Relaxed point defects in Cd3BeTe4 (I-42m)

Each is one defect in a periodic cell, named by the atoms that it adds and removes. Nearby atoms may have rearranged, and its site needn't be the most stable one. Unless it was free, the lattice is the bulk crystal's, which may come from another functional.

One Te vacancy (Be6Cd18Te23, charge +2), relaxed in r2SCAN:
47
Lattice="3.1691 -9.5074 -6.2849 3.1691 9.5074 -6.2849 9.5074 -3.1691 6.2849" pbc="T T T"
Cd 6.346 -3.227 -9.404
Te 4.909 -1.423 -7.761
Te 7.767 -4.956 -7.741
Te 11.184 -1.428 -7.68
Te 4.934 4.857 -7.686
Be 6.329 -6.357 -6.322
Cd 9.468 -3.25 -6.289
Be 5.946 -0.388 -5.901
Te 7.807 -7.702 -4.873
Te 4.979 -4.857 -4.891
Te 11.272 -4.898 -4.851
Te 14.041 -1.488 -4.903
Te 4.855 7.704 -4.904
Te 7.783 -1.439 -4.839
Te 4.892 1.434 -4.831
Te 11.251 1.395 -4.83
Te 7.736 4.901 -4.827
Cd 2.857 -5.958 -3.552
Cd 6.718 -9.824 -3.541
Cd 9.575 -6.345 -3.138
Cd 6.327 -3.148 -3.083
Cd 12.612 -3.144 -3.108
Cd 3.128 -0.009 -3.115
Cd 9.47 0.03 -3.104
Cd 6.373 3.112 -3.104
Cd 12.696 3.164 -3.101
Cd 9.498 6.35 -3.098
Te 8.183 -4.527 -1.486
Te 10.93 -8.107 -1.439
Te 4.592 -1.725 -1.418
Te 10.917 -1.711 -1.423
Te 1.732 1.755 -1.44
Te 8.11 1.759 -1.396
Te 10.935 4.592 -1.439
Be 9.495 -9.498 -0.036
Cd 12.642 -6.33 -0.036
Be 3.193 -3.175 -0.032
Be 9.537 -3.132 0.026
Cd 6.377 0.004 -0.012
Cd 12.625 -0.012 0.006
Be 9.538 3.187 0.024
Cd 6.74 -5.944 0.386
Te 10.929 -4.607 1.444
Te 8.063 -1.759 1.45
Te 10.936 1.747 1.446
Cd 9.503 -0.005 3.12
Cd 9.515 -3.161 6.219

One Te vacancy (Be6Cd18Te23, charge +1, atomic moments summing to 0.5 μB), relaxed in r2SCAN:
47
Lattice="3.1691 -9.5074 -6.2849 3.1691 9.5074 -6.2849 9.5074 -3.1691 6.2849" pbc="T T T"
Cd 6.356 -3.227 -9.397
Te 4.903 -1.427 -7.761
Te 7.751 -4.962 -7.713
Te 11.244 -1.51 -7.714
Te 4.866 4.934 -7.727
Be 6.305 -6.372 -6.318
Cd 9.473 -3.241 -6.285
Be 12.693 -0.081 -6.334
Be 5.948 -0.377 -5.913
Te 7.809 -7.713 -4.88
Te 4.962 -4.862 -4.891
Te 14.074 -1.507 -4.882
Te 11.271 1.256 -4.895
Te 7.601 4.926 -4.883
Te 4.848 7.733 -4.877
Te 11.268 -4.911 -4.846
Te 7.778 -1.429 -4.849
Te 4.898 1.442 -4.836
Cd 6.759 -9.843 -3.523
Cd 2.83 -5.926 -3.533
Cd 12.567 3.152 -3.21
Cd 9.495 6.233 -3.201
Cd 9.543 -6.319 -3.122
Cd 6.346 -3.158 -3.088
Cd 12.603 -3.143 -3.114
Cd 3.121 -0.013 -3.143
Cd 9.51 0.018 -3.115
Cd 6.372 3.152 -3.111
Te 10.914 -8.129 -1.457
Te 8.161 -4.536 -1.485
Te 1.723 1.74 -1.451
Te 4.575 -1.724 -1.436
Te 10.939 -1.705 -1.406
Te 8.118 1.763 -1.422
Te 10.944 4.597 -1.403
Cd 12.621 -6.345 -0.052
Be 3.119 -3.141 -0.043
Be 9.534 -3.141 -0.015
Cd 0.013 0.002 -0.015
Cd 6.379 0 -0.038
Cd 12.655 0.017 -0.004
Be 9.544 3.187 0.02
Cd 7.037 -5.649 0.877
Te 10.924 -4.61 1.421
Te 8.069 -1.757 1.426
Te 10.944 1.749 1.453
Cd 9.499 -0.013 3.109

One Te vacancy (Be6Cd18Te23, charge -3, atomic moments summing to 0.5 μB), relaxed in r2SCAN:
47
Lattice="3.1691 -9.5074 -6.2849 3.1691 9.5074 -6.2849 9.5074 -3.1691 6.2849" pbc="T T T"
Cd 6.265 0.057 -12.42
Cd 6.357 -2.999 -9.497
Te 7.727 -4.844 -7.812
Te 11.196 -1.33 -7.805
Te 5.121 4.777 -7.809
Te 4.719 -1.501 -7.711
Cd 7.175 1.532 -7.662
Cd 9.442 -3.057 -6.388
Cd 3.231 3.301 -6.363
Be 6.326 -6.217 -6.288
Be 5.99 0.02 -6.272
Be 6.26 6.311 -6.258
Cd 3.182 -3.36 -6.213
Be 12.675 -0.105 -6.235
Te 7.84 -7.697 -4.976
Te 7.824 4.854 -5.005
Te 11.251 -4.803 -4.942
Te 7.645 -1.318 -4.941
Te 11.243 1.452 -4.943
Te 5.014 7.912 -4.803
Te 4.838 -5.088 -4.72
Te 14.219 -1.251 -4.713
Te 4.713 1.435 -4.738
Cd 6.29 -3.198 -3.274
Cd 6.343 3.246 -3.255
Cd 9.541 -6.269 -3.227
Cd 12.718 -3.047 -3.224
Cd 9.5 0.043 -3.25
Cd 9.396 6.312 -3.187
Cd 12.756 3.008 -3.091
Cd 3.032 -0.022 -3.047
Cd 6.191 -8.875 -2.886
Te 10.857 -8.097 -1.476
Te 8.181 -4.465 -1.534
Te 4.579 -1.769 -1.457
Te 10.953 -1.652 -1.462
Te 8.087 1.793 -1.507
Te 10.981 4.62 -1.488
Te 1.681 1.808 -1.402
Cd 6.375 -6.627 -0.72
Cd 6.35 -0.006 -0.082
Be 9.516 3.245 -0.064
Be 9.567 -3.127 -0.019
Te 10.917 -4.646 1.428
Te 8.084 -1.737 1.418
Te 10.923 1.819 1.409
Cd 9.494 0.049 3.119

One interstitial Te atom (Be6Cd18Te25, charge -2), loosely relaxed in r2SCAN:
49
Lattice="3.1691 -9.5074 -6.2849 3.1691 9.5074 -6.2849 9.5074 -3.1691 6.2849" pbc="T T T"
Cd 6.308 -3.071 -9.545
Cd 6.42 3.158 -9.346
Te 7.7 -4.759 -7.8
Te 4.963 -1.393 -7.703
Te 7.87 1.413 -7.662
Te 4.934 4.926 -7.676
Te 11.107 -1.601 -7.174
Be 6.055 -6.026 -6.486
Be 6.369 0.031 -6.253
Cd 3.247 -3.094 -6.174
Be 6.339 6.369 -6.235
Be 12.723 0.01 -6.143
Cd 9.363 -3.334 -5.949
Te 7.31 -7.488 -5.223
Te 4.944 7.859 -4.865
Te 4.882 -4.782 -4.755
Te 14.214 -1.43 -4.783
Te 4.934 1.488 -4.844
Te 7.806 4.968 -4.814
Te 11.221 -5.122 -4.734
Te 7.662 -1.403 -4.701
Te 11.292 1.472 -4.73
Cd 9.342 -6.755 -3.284
Cd 12.763 -3.271 -3.262
Cd 6.522 -9.521 -3.099
Cd 9.53 -0.023 -3.109
Cd 3.18 0.134 -3.08
Cd 6.331 3.256 -3.114
Cd 6.384 -3.209 -2.961
Te 8.225 -4.802 -1.555
Te 11.084 -1.815 -1.563
Te 1.581 1.922 -1.628
Te 8.09 1.773 -1.461
Te 4.54 -1.732 -1.44
Te 10.919 4.689 -1.419
Te 11.063 -8.004 -1.196
Be 9.818 -3.442 -0.2
Cd 0.078 0.098 -0.069
Cd 6.256 0.079 -0.112
Cd 12.643 0.004 -0.01
Be 9.518 3.192 -0.005
Cd 6.411 -6.297 0.055
Te 8.348 -2.138 0.992
Te 10.879 1.721 1.42
Te 11.074 -4.607 1.513
Te 6.138 -0.208 2.596
Cd 9.163 -0.128 2.883
Cd 6.385 -2.985 3.132
Cd 9.534 -6.252 3.211

One interstitial Te atom (Be6Cd18Te25, charge -1, atomic moments summing to 0.6 μB), loosely relaxed in r2SCAN:
49
Lattice="3.1691 -9.5074 -6.2849 3.1691 9.5074 -6.2849 9.5074 -3.1691 6.2849" pbc="T T T"
Cd 6.342 -3.083 -9.537
Cd 6.39 3.138 -9.329
Te 7.719 -4.797 -7.78
Te 4.962 -1.374 -7.771
Te 7.885 1.362 -7.744
Te 4.921 4.933 -7.695
Te 11.109 -1.517 -7.279
Be 6.183 -6.082 -6.369
Cd 3.324 -3.215 -6.368
Cd 3.216 -9.422 -6.33
Be 6.363 0.047 -6.305
Be 12.674 0.007 -6.145
Cd 9.357 -3.277 -6.027
Te 7.505 -7.428 -4.962
Te 4.904 1.471 -4.882
Te 7.78 4.959 -4.879
Te 4.958 7.86 -4.864
Te 11.227 -5.009 -4.76
Te 4.868 -4.835 -4.766
Te 7.661 -1.384 -4.761
Te 14.166 -1.406 -4.793
Te 11.265 1.488 -4.767
Cd 6.676 -9.591 -3.178
Cd 12.687 -3.174 -3.196
Cd 9.494 0.013 -3.153
Cd 3.064 0.104 -3.205
Cd 6.305 3.258 -3.195
Cd 9.433 -6.491 -3.129
Cd 6.315 -3.14 -3.041
Cd 9.335 6.327 -2.942
Te 8.106 -4.621 -1.453
Te 4.465 -1.694 -1.526
Te 10.952 -1.749 -1.491
Te 8.086 1.823 -1.507
Te 1.717 1.89 -1.47
Te 10.93 -8.047 -1.295
Te 10.931 4.593 -1.344
Cd 5.97 0.388 -0.367
Be 9.714 -3.35 -0.114
Cd 6.347 -6.336 0.003
Be 3.152 -3.109 0.014
Cd 12.645 0.018 -0.024
Be 9.498 3.168 0.045
Te 11.14 -4.765 1.344
Te 10.887 1.715 1.445
Te 8.79 -2.48 1.863
Te 6.349 -0.596 2.142
Cd 9.317 0.025 3.074
Cd 9.546 -6.25 3.171

Te in place of one Be atom (Be5Cd18Te25, charge +1, atomic moments summing to 0.6 μB), relaxed in r2SCAN:
48
Lattice="3.1691 -9.5074 -6.2849 3.1691 9.5074 -6.2849 9.5074 -3.1691 6.2849" pbc="T T T"
Cd 6.302 -3.198 -9.471
Te 8.1 1.762 -8.142
Te 4.812 -1.499 -7.823
Te 7.695 -4.877 -7.701
Te 11.241 -1.453 -7.75
Te 4.908 4.923 -7.737
Cd 9.612 -3.311 -6.394
Be 6.324 -6.354 -6.29
Cd 15.8 -3.194 -6.279
Be 12.637 -0.024 -6.298
Be 6.337 6.313 -6.28
Te 6.783 0.42 -5.936
Te 7.807 -7.767 -4.936
Te 11.255 -4.988 -4.87
Te 4.89 -4.886 -4.926
Te 14.03 -1.464 -4.88
Te 11.23 1.394 -4.856
Te 7.763 4.887 -4.861
Te 4.875 7.713 -4.889
Te 8.054 -1.811 -4.544
Te 4.556 1.697 -4.528
Cd 6.474 -9.633 -3.333
Cd 3.018 -6.218 -3.318
Cd 9.489 -6.375 -3.158
Cd 12.607 -3.192 -3.191
Cd 12.638 3.157 -3.151
Cd 6.21 -3.346 -3.014
Cd 2.991 -0.118 -3.005
Cd 9.627 -0.01 -3.036
Cd 6.359 3.279 -3.042
Te 10.877 -8.129 -1.45
Te 8.097 1.738 -1.478
Te 8.182 -4.568 -1.431
Te 4.586 -1.757 -1.4
Te 11.016 -1.768 -1.368
Te 1.675 1.748 -1.387
Te 10.916 4.577 -1.444
Cd 12.603 -6.363 -0.067
Cd 12.587 0.135 -0.06
Cd 6.469 -6.234 0.041
Be 9.549 -3.144 0.035
Cd 6.39 -0.008 -0.044
Be 9.502 3.148 -0.021
Te 10.915 -4.639 1.433
Te 8.083 -1.754 1.421
Te 10.862 1.742 1.442
Cd 6.353 -3.186 3.119
Cd 9.474 -0.025 3.147

Cd in place of one Te atom (Be6Cd19Te23, charge +2), relaxed in r2SCAN:
48
Lattice="3.1691 -9.5074 -6.2849 3.1691 9.5074 -6.2849 9.5074 -3.1691 6.2849" pbc="T T T"
Cd 6.351 -3.229 -9.448
Cd 7.248 0.914 -8.144
Te 7.756 -4.958 -7.762
Te 4.862 -1.48 -7.754
Te 11.167 -1.415 -7.706
Te 4.961 4.852 -7.715
Be 6.329 -6.352 -6.326
Cd 9.474 -3.255 -6.323
Be 5.953 -0.373 -5.947
Te 7.78 -7.721 -4.881
Te 4.957 -4.885 -4.887
Te 11.262 -4.909 -4.874
Te 14.059 -1.466 -4.893
Te 7.783 -1.428 -4.88
Te 4.888 1.44 -4.865
Te 4.876 7.728 -4.901
Te 11.24 1.4 -4.841
Te 7.743 4.894 -4.841
Cd 6.49 -9.614 -3.354
Cd 3.085 -6.215 -3.343
Cd 9.549 -6.349 -3.168
Cd 12.608 -3.151 -3.148
Cd 6.311 -3.142 -3.127
Cd 3.126 -0.008 -3.127
Cd 9.465 0.03 -3.113
Cd 6.371 3.111 -3.124
Cd 12.709 3.149 -3.12
Cd 9.492 6.366 -3.121
Te 10.897 -8.122 -1.465
Te 8.17 -4.516 -1.516
Te 1.727 1.755 -1.451
Te 10.933 4.588 -1.467
Te 4.589 -1.727 -1.437
Te 10.925 -1.714 -1.444
Te 8.091 1.749 -1.403
Be 9.472 -9.499 -0.037
Cd 12.574 -6.411 0.025
Be 3.207 -3.187 -0.038
Be 9.531 -3.129 0
Cd 6.353 -0.008 -0.004
Cd 12.627 0.015 -0.025
Be 9.532 3.186 -0.003
Cd 6.713 -5.969 0.321
Te 10.919 -4.599 1.431
Te 8.067 -1.756 1.433
Te 10.925 1.746 1.427
Cd 9.502 -0.007 3.112
Cd 9.499 -3.168 6.218

Cd in place of one Te atom (Be6Cd19Te23, charge -2), relaxed in r2SCAN:
48
Lattice="3.1691 -9.5074 -6.2849 3.1691 9.5074 -6.2849 9.5074 -3.1691 6.2849" pbc="T T T"
Cd 6.366 -3.063 -9.466
Te 10.974 -1.169 -7.868
Te 7.795 -4.861 -7.809
Te 5.222 4.652 -7.785
Te 4.822 -1.473 -7.692
Cd 7.522 1.337 -7.16
Cd 9.482 -3.058 -6.359
Be 6.4 -6.234 -6.324
Be 12.549 -0.031 -6.331
Cd 3.285 3.194 -6.312
Be 6.371 6.24 -6.224
Be 6.084 -0.118 -6.075
Te 7.845 -7.689 -4.953
Te 14.032 -1.448 -4.953
Te 4.937 -4.863 -4.888
Te 11.275 -4.836 -4.935
Te 7.891 4.881 -4.879
Te 4.99 7.801 -4.861
Te 7.685 -1.479 -4.765
Te 11.329 1.414 -4.788
Te 4.77 1.376 -4.671
Cd 3.641 -6.959 -3.385
Cd 5.832 -8.762 -3.239
Cd 9.551 -6.266 -3.206
Cd 9.526 -0.011 -3.183
Cd 6.399 3.197 -3.221
Cd 12.687 -3.128 -3.136
Cd 9.34 6.455 -3.069
Cd 6.368 -3.261 -3.04
Cd 3.062 -0.017 -2.967
Cd 12.837 2.976 -3.016
Te 10.858 -8.113 -1.486
Te 8.107 1.746 -1.459
Te 10.942 4.579 -1.539
Te 8.242 -4.556 -1.392
Te 4.598 -1.786 -1.385
Te 10.968 -1.701 -1.387
Te 1.68 1.81 -1.346
Cd 6.438 -6.566 -0.389
Cd 12.593 -6.394 -0.041
Cd 6.379 -0.024 -0.023
Be 9.545 3.203 -0.047
Cd 12.629 6.255 0.03
Be 9.583 -3.149 0.079
Te 10.976 1.778 1.399
Te 10.941 -4.647 1.525
Te 8.087 -1.75 1.487
Cd 9.536 0.043 3.123

Cd in place of one Te atom (Be6Cd19Te23, charge -4), relaxed in r2SCAN:
48
Lattice="3.1691 -9.5074 -6.2849 3.1691 9.5074 -6.2849 9.5074 -3.1691 6.2849" pbc="T T T"
Cd 6.271 -0.017 -12.415
Cd 6.395 -3.029 -9.469
Te 7.791 -4.891 -7.821
Te 11.207 -1.457 -7.792
Te 4.932 4.964 -7.762
Te 4.783 -1.527 -7.662
Cd 7.178 0.931 -7.696
Cd 9.106 2.783 -7.043
Be 6.376 -6.268 -6.352
Cd 9.489 -3.125 -6.329
Be 12.578 -0.145 -6.273
Cd 3.304 3.189 -6.341
Be 6.244 6.331 -6.225
Be 6.141 -0.223 -6.025
Te 7.832 -7.716 -4.986
Te 4.959 -4.817 -4.981
Te 11.199 1.441 -4.985
Te 7.805 4.879 -4.981
Te 11.298 -4.869 -4.866
Te 14.149 -1.287 -4.837
Te 5.011 7.868 -4.819
Te 7.717 -1.538 -4.716
Te 4.818 1.359 -4.718
Cd 6.414 3.215 -3.253
Cd 9.489 -6.28 -3.199
Cd 12.801 -3.076 -3.176
Cd 9.591 0.012 -3.24
Cd 12.594 3.029 -3.161
Cd 9.397 6.297 -3.181
Cd 6.379 -3.326 -3.015
Cd 3.067 -0.021 -3.039
Cd 6.191 -8.956 -2.882
Cd 3.706 -6.441 -2.933
Te 10.794 -8.192 -1.527
Te 8.14 1.749 -1.494
Te 10.928 4.601 -1.461
Te 4.578 -1.781 -1.418
Te 10.995 -1.705 -1.435
Te 1.672 1.778 -1.386
Te 8.181 -4.649 -1.332
Cd 12.511 -6.453 -0.118
Cd 6.361 0 -0.075
Be 9.584 -3.162 -0.013
Be 9.536 3.185 -0.027
Te 8.088 -1.762 1.408
Te 10.979 1.758 1.422
Te 10.91 -4.645 1.473
Cd 9.51 0.012 3.104

Cd in place of one Te atom (Be6Cd19Te23, charge -3, atomic moments summing to 0.5 μB), relaxed in r2SCAN:
48
Lattice="3.1691 -9.5074 -6.2849 3.1691 9.5074 -6.2849 9.5074 -3.1691 6.2849" pbc="T T T"
Cd 6.383 -3.05 -9.468
Te 11.072 -1.261 -7.855
Te 7.798 -4.872 -7.808
Te 5.108 4.799 -7.768
Te 4.835 -1.461 -7.691
Cd 7.438 1.313 -7.22
Cd 9.495 -3.065 -6.362
Be 6.395 -6.239 -6.324
Be 12.573 -0.078 -6.323
Cd 3.297 3.216 -6.314
Cd 15.799 -3.242 -6.217
Be 6.314 6.283 -6.211
Be 6.12 -0.148 -6.049
Te 7.833 -7.71 -4.963
Te 4.935 -4.859 -4.91
Te 11.278 -4.847 -4.916
Te 14.073 -1.409 -4.934
Te 7.866 4.895 -4.909
Te 11.316 1.412 -4.838
Te 4.996 7.833 -4.839
Te 7.695 -1.512 -4.739
Te 4.779 1.37 -4.679
Cd 3.644 -6.862 -3.237
Cd 9.533 -6.289 -3.218
Cd 12.723 -3.105 -3.158
Cd 9.546 -0.005 -3.211
Cd 6.406 3.207 -3.241
Cd 5.891 -8.791 -3.074
Cd 9.364 6.401 -3.091
Cd 6.366 -3.294 -3.031
Cd 3.07 -0.023 -2.98
Cd 12.761 3.016 -3.049
Te 10.854 -8.125 -1.492
Te 8.12 1.747 -1.474
Te 10.934 4.583 -1.505
Te 8.251 -4.574 -1.384
Te 4.597 -1.789 -1.387
Te 10.99 -1.689 -1.404
Te 1.684 1.798 -1.353
Cd 6.361 -6.599 -0.488
Cd 12.604 -6.395 -0.068
Cd 6.375 -0.012 -0.038
Be 9.539 3.195 -0.037
Be 9.604 -3.142 0.052
Te 10.968 1.773 1.42
Te 10.943 -4.641 1.503
Te 8.09 -1.759 1.459
Cd 9.524 0.021 3.127

Be in place of one Te atom (Be7Cd18Te23, charge +2), loosely relaxed in r2SCAN:
48
Lattice="3.1691 -9.5074 -6.2849 3.1691 9.5074 -6.2849 9.5074 -3.1691 6.2849" pbc="T T T"
Cd 6.35 -3.335 -9.474
Cd 6.902 2.498 -9.411
Be 6.825 -0.141 -9.344
Te 5.169 -1.147 -7.92
Te 5.182 4.664 -7.859
Te 11.031 -1.187 -7.799
Te 7.79 -4.89 -7.704
Cd 3.237 3.255 -6.36
Be 6.369 -6.281 -6.279
Cd 9.518 -3.106 -6.349
Be 6.057 -0.242 -5.883
Te 7.786 -7.697 -4.852
Te 11.279 -4.817 -4.896
Te 14.096 -1.3 -4.861
Te 4.957 -4.941 -4.762
Te 7.792 -1.402 -4.803
Te 11.249 1.437 -4.8
Te 4.887 1.478 -4.797
Te 7.723 4.945 -4.765
Te 4.811 7.936 -4.763
Cd 9.553 -6.254 -3.21
Cd 12.587 -3.009 -3.207
Cd 6.306 -3.117 -3.08
Cd 3.139 0.036 -3.071
Cd 9.487 0.049 -3.058
Cd 6.363 3.128 -3.054
Cd 9.417 6.508 -3.056
Cd 6.071 -8.928 -3.021
Cd 12.822 3.079 -3.036
Te 10.884 -8.091 -1.533
Te 8.168 -4.503 -1.478
Te 10.93 4.604 -1.531
Te 4.587 -1.696 -1.379
Te 10.953 -1.691 -1.383
Te 1.747 1.794 -1.397
Te 8.084 1.76 -1.351
Be 3.296 -3.338 -0.161
Cd 12.534 -12.593 -0.093
Be 9.427 -9.436 -0.084
Be 9.547 -3.128 0.03
Be 9.54 3.249 -0.01
Cd 6.365 -0.008 0.088
Cd 12.388 -6.686 0.329
Cd 6.696 -5.931 0.393
Te 10.928 1.753 1.378
Te 10.968 -4.585 1.475
Te 8.098 -1.76 1.484
Cd 9.566 0.001 3.123

Be in place of one Te atom (Be7Cd18Te23, charge +4), relaxed in r2SCAN:
48
Lattice="3.1691 -9.5074 -6.2849 3.1691 9.5074 -6.2849 9.5074 -3.1691 6.2849" pbc="T T T"
Cd 6.462 -3.235 -9.529
Te 7.796 -4.889 -7.757
Te 4.872 -1.364 -7.704
Te 11.277 -1.402 -7.715
Te 5.105 4.904 -7.721
Cd 9.568 -3.21 -6.356
Be 6.422 -6.347 -6.33
Cd 3.246 -3.359 -6.33
Be 3.203 0.054 -6.329
Cd 3.194 3.407 -6.334
Be 6.071 -0.365 -5.904
Te 14.17 -1.449 -4.958
Te 7.919 -7.68 -4.924
Te 5.125 -4.868 -4.854
Te 11.326 -4.899 -4.926
Te 7.9 -1.427 -4.864
Te 4.883 1.421 -4.902
Te 11.425 1.468 -4.902
Te 7.81 4.89 -4.859
Te 4.951 7.768 -4.911
Cd 6.808 -9.749 -3.539
Cd 3.006 -5.995 -3.548
Cd 12.672 -3.102 -3.32
Cd 9.534 0.213 -3.291
Cd 9.656 -6.332 -3.179
Cd 6.454 -3.115 -3.085
Cd 3.234 -0.003 -2.968
Cd 12.771 3.119 -3.041
Cd 6.473 3.239 -3.04
Te 11.003 -8.116 -1.513
Te 8.317 -4.499 -1.523
Te 11.033 4.636 -1.491
Te 4.721 -1.734 -1.4
Te 11.108 -1.697 -1.403
Te 1.807 1.804 -1.449
Te 8.203 1.753 -1.438
Be 9.607 -9.501 -0.094
Cd 0.109 0.022 -0.103
Be 9.624 3.235 -0.053
Be 3.292 -3.129 -0.005
Be 9.601 -3.102 -0.002
Cd 6.478 0.015 -0.013
Cd 6.831 -5.894 0.328
Te 11.138 -4.539 1.355
Te 8.159 -1.759 1.421
Te 10.948 1.806 1.439
Cd 6.39 -3.136 3.14
Cd 9.581 -0.028 3.086

Be in place of one Te atom (Be7Cd18Te23, charge -4), loosely relaxed in r2SCAN:
48
Lattice="3.1691 -9.5074 -6.2849 3.1691 9.5074 -6.2849 9.5074 -3.1691 6.2849" pbc="T T T"
Cd 6.398 -3.055 -9.468
Cd 6.756 2.802 -9.096
Cd 9.072 0.388 -9.037
Te 7.775 -4.888 -7.752
Te 11.239 -1.388 -7.799
Te 4.967 4.949 -7.794
Te 4.926 -1.4 -7.705
Be 7.439 1.175 -7.615
Cd 9.019 2.691 -6.787
Cd 3.296 3.212 -6.35
Be 6.356 -6.288 -6.262
Cd 9.537 -3.092 -6.336
Be 12.642 -0.088 -6.279
Be 6.418 0.041 -6.255
Be 6.27 6.351 -6.271
Cd 15.796 -3.186 -6.194
Te 4.881 -4.916 -4.855
Te 11.263 -4.896 -4.853
Te 14.156 -1.332 -4.854
Te 11.259 1.444 -4.933
Te 7.788 4.935 -4.936
Te 4.986 7.847 -4.86
Te 7.723 -7.79 -4.85
Te 7.75 -1.47 -4.794
Te 4.903 1.414 -4.812
Cd 9.433 -6.304 -3.164
Cd 12.78 -3.107 -3.191
Cd 9.584 0.013 -3.229
Cd 12.663 3.096 -3.166
Cd 6.377 3.243 -3.226
Cd 9.43 6.345 -3.168
Cd 6.402 -3.276 -3.105
Cd 3.149 0.04 -3.124
Te 10.881 -8.107 -1.479
Te 4.595 -1.754 -1.461
Te 8.105 1.746 -1.482
Te 10.917 4.594 -1.468
Te 10.987 -1.716 -1.445
Te 1.713 1.77 -1.409
Te 8.086 -4.657 -1.326
Cd 12.703 -6.367 -0.113
Be 9.551 -3.179 -0.036
Cd 6.3 0.037 -0.02
Be 9.514 3.177 -0.019
Te 10.951 -4.613 1.431
Te 8.092 -1.74 1.4
Te 10.97 1.754 1.42
Cd 9.507 0.014 3.125

Be in place of one Te atom (Be7Cd18Te23, charge +1, atomic moments summing to 0.5 μB), relaxed in r2SCAN:
48
Lattice="3.1691 -9.5074 -6.2849 3.1691 9.5074 -6.2849 9.5074 -3.1691 6.2849" pbc="T T T"
Cd 6.865 2.409 -9.584
Cd 6.41 -3.284 -9.513
Be 6.929 -0.094 -9.381
Te 5.206 -1.112 -7.976
Te 11.093 -1.283 -7.848
Te 5.189 4.697 -7.837
Te 7.777 -4.895 -7.711
Cd 9.542 -3.117 -6.366
Cd 3.251 3.271 -6.359
Be 6.362 -6.302 -6.283
Cd 15.716 -3.072 -6.123
Be 6.057 -0.259 -5.922
Te 11.298 -4.82 -4.892
Te 13.955 -1.193 -4.925
Te 7.742 -7.73 -4.827
Te 4.938 -4.943 -4.788
Te 7.793 -1.425 -4.814
Te 4.876 1.46 -4.791
Te 11.197 1.472 -4.832
Te 7.715 4.967 -4.762
Te 4.929 7.874 -4.79
Cd 9.536 -6.256 -3.25
Cd 12.627 -2.98 -3.226
Cd 6.298 -3.13 -3.093
Cd 9.479 0.053 -3.07
Cd 6.364 3.139 -3.07
Cd 3.124 0.031 -3.048
Cd 12.812 3.063 -3.029
Cd 9.514 6.414 -3.048
Cd 6.095 -8.927 -2.813
Te 10.843 -8.083 -1.548
Te 8.18 -4.496 -1.487
Te 4.591 -1.708 -1.383
Te 10.963 -1.674 -1.393
Te 1.71 1.763 -1.352
Te 8.086 1.765 -1.354
Te 11.002 4.608 -1.441
Be 9.334 -9.431 -0.123
Be 3.21 -3.253 -0.084
Be 9.556 -3.114 0.011
Be 9.557 3.232 -0.003
Cd 6.337 0.009 0.089
Cd 12.363 -6.697 0.314
Cd 6.664 -5.901 0.372
Te 10.936 1.741 1.411
Te 10.954 -4.586 1.47
Te 8.102 -1.75 1.464
Cd 9.553 -0.01 3.153

Be in place of one Te atom (Be7Cd18Te23, charge +3, atomic moments summing to 0.5 μB), relaxed in r2SCAN:
48
Lattice="3.1691 -9.5074 -6.2849 3.1691 9.5074 -6.2849 9.5074 -3.1691 6.2849" pbc="T T T"
Cd 6.432 -3.165 -9.45
Te 7.812 -4.916 -7.785
Te 4.885 -1.371 -7.722
Te 11.255 -1.401 -7.71
Te 5.081 4.917 -7.73
Be 6.437 -6.347 -6.341
Cd 3.241 -3.337 -6.332
Cd 9.526 -3.214 -6.35
Be 3.209 0.059 -6.326
Cd 3.204 3.381 -6.306
Be 6.053 -0.356 -5.916
Te 14.171 -1.441 -4.976
Te 7.921 -7.685 -4.917
Te 5.124 -4.879 -4.864
Te 11.31 -4.89 -4.928
Te 7.899 -1.392 -4.872
Te 4.905 1.439 -4.879
Te 11.408 1.449 -4.88
Te 4.952 7.743 -4.931
Te 7.819 4.899 -4.847
Cd 6.808 -9.776 -3.567
Cd 2.983 -5.972 -3.553
Cd 12.687 -3.104 -3.313
Cd 9.659 -6.323 -3.167
Cd 9.601 0.119 -3.199
Cd 6.455 -3.101 -3.119
Cd 6.455 3.168 -3.093
Cd 3.236 -0.001 -2.989
Te 11.003 -8.125 -1.518
Te 8.292 -4.499 -1.518
Te 8.215 1.763 -1.451
Te 11.02 4.628 -1.477
Te 4.733 -1.729 -1.404
Te 11.104 -1.701 -1.407
Te 1.805 1.796 -1.443
Be 9.587 -9.489 -0.095
Cd 0.107 0.011 -0.103
Be 3.307 -3.144 -0.024
Be 9.597 -3.104 -0.005
Cd 6.498 0.029 -0.021
Be 9.61 3.228 -0.034
Cd 6.84 -5.903 0.36
Te 11.125 -4.541 1.361
Te 8.156 -1.76 1.426
Te 10.971 1.822 1.449
Cd 9.601 -0.02 3.071
Cd 9.628 -6.31 3.181
Cd 6.387 -3.132 3.161
